Relaxed structures from a DFT study of a free-standing 1.05 nm thick (110) film of RhAl (Pm-3m); 5 atomic layers, with 8 O atoms/nm² adsorbed in an ordered layer on the top face

They can include metastable forms, forms that only their symmetry keeps from distorting, and reference structures, such as a clean host or a free molecule. Many lattices were held, and may come from another functional.

A film (5 Al, 1 O and 5 Rh atoms), relaxed in PBEsol:
11
Lattice="2.9774 0 0 0 4.2107 0 0 0 23.4" pbc="T T F"
Al 1.494 2.27 7.476
Rh 0.005 0.167 7.632
Al 1.494 0.163 9.615
Rh 0.005 2.268 9.685
Rh 0.005 0.161 11.723
Al 1.494 2.271 11.765
Al 1.494 0.182 13.807
Rh 0.005 2.261 13.831
Rh 0.005 0.14 15.735
Al 1.493 2.195 16.24
O 0.005 2.686 17.11

A film (5 Al, 1 O and 5 Rh atoms), relaxed in PBEsol:
11
Lattice="2.9774 0 0 0 4.2107 0 0 0 23.4" pbc="T T F"
Al 1.498 2.123 7.403
Rh 0.01 0.019 7.573
Al 1.497 0.009 9.555
Rh 0.008 2.116 9.626
Al 1.495 2.096 11.681
Rh 0.006 4.206 11.689
Rh 0.003 2.049 13.804
Al 1.492 4.161 13.77
Al 1.489 1.935 15.912
Rh 2.977 3.905 15.929
O 1.489 0.566 17.04

A film (5 Al, 1 O and 5 Rh atoms), relaxed in r2SCAN:
11
Lattice="2.9774 0 0 0 4.2107 0 0 0 23.4" pbc="T T F"
Al 1.495 2.037 7.446
Rh 0.006 4.141 7.587
Al 1.495 4.146 9.575
Rh 0.006 2.041 9.652
Al 1.495 2.037 11.738
Rh 0.006 4.147 11.696
Rh 0.006 2.043 13.805
Al 1.495 4.124 13.79
Rh 0.006 4.162 15.722
Al 1.495 2.097 16.225
O 0.006 1.684 17.095
